Relaxed point defects in CoSi2 (Fm-3m)

Each is one defect in a periodic cell, named by the atoms that it adds and removes. Nearby atoms may have rearranged, and its site needn't be the most stable one. Unless it was free, the lattice is the bulk crystal's, which may come from another functional.

One interstitial Co atom (Co28Si54), relaxed in r2SCAN with the lattice free:
82
Lattice="-7.9781 0 7.9781 0 -7.9781 7.9781 15.9562 15.9562 -15.9562" pbc="T T T"
Co 13.317 13.284 -10.655
Si 9.323 11.965 -9.308
Si 11.97 11.965 -9.308
Co 7.993 10.631 -7.984
Co 13.3 10.631 -7.984
Si 9.32 9.303 -6.658
Si 11.973 9.303 -6.658
Si 6.657 11.966 -6.656
Si 9.323 11.965 -6.661
Co 7.993 7.977 -5.331
Co 13.3 7.977 -5.331
Co 5.339 10.648 -5.313
Co 10.647 10.631 -5.331
Co 7.976 13.284 -5.313
Si 6.657 6.648 -3.995
Si 9.323 6.653 -3.996
Si 11.97 6.653 -3.996
Si 6.657 9.305 -3.995
Si 9.323 9.301 -3.996
Si 3.997 11.966 -3.995
Si 6.657 11.966 -3.995
Co 2.668 5.323 -2.66
Co 7.976 5.306 -2.677
Co 5.322 7.977 -2.66
Co 2.668 10.631 -2.66
Co 7.976 10.648 -2.677
Si 9.259 6.59 -1.393
Si 1.345 3.989 -1.33
Si 3.992 3.989 -1.33
Si 6.657 3.988 -1.335
Si 1.342 6.651 -1.332
Si 3.995 6.651 -1.332
Si 6.657 6.653 -1.33
Si 1.342 9.303 -1.332
Si 3.995 9.303 -1.332
Si 6.657 9.301 -1.33
Co 2.668 2.586 -0.006
Co 0.015 5.323 -0.006
Co 5.322 5.323 -0.006
Co 2.668 7.977 -0.006
Si 6.658 1.322 1.318
Si -1.321 3.988 1.322
Si 1.345 3.989 1.318
Si 3.992 3.989 1.318
Si 1.342 6.651 1.32
Si 3.995 6.651 1.32
Si 6.657 6.653 1.318
Si 1.281 1.386 1.381
Si 4.056 1.386 1.381
Co 2.668 -0.001 2.581
Co 2.668 5.323 2.648
Co -0.003 2.67 2.665
Co -2.639 5.306 2.665
Si -1.321 -1.33 3.983
Si 1.345 -1.325 3.984
Si 3.992 -1.325 3.984
Si -1.321 1.327 3.983
Si 1.345 1.322 3.984
Si 3.992 1.322 3.984
Si -3.981 3.988 3.983
Si -1.321 3.988 3.983
Si 1.34 3.988 3.983
Co 0.015 -0.001 5.318
Co -2.639 2.67 5.301
Co -5.31 -0.001 5.385
Si -1.321 -3.99 6.643
Si -3.922 -1.389 6.585
Si -1.32 -1.325 6.648
Si -1.32 1.322 6.648
Si -3.922 1.386 6.585
Co -5.31 -2.589 7.972
Co -7.897 -0.001 7.972
Co -5.31 -0.001 7.972
Co -2.722 -0.001 7.972
Si -1.322 -6.656 9.296
Si -3.986 -3.991 9.296
Si -1.32 -1.325 9.296
Si -6.697 -1.389 9.359
Si -3.922 -1.389 9.359
Si -3.986 -6.656 11.96
Si -6.638 -3.99 11.961
Si -6.697 -6.592 14.563
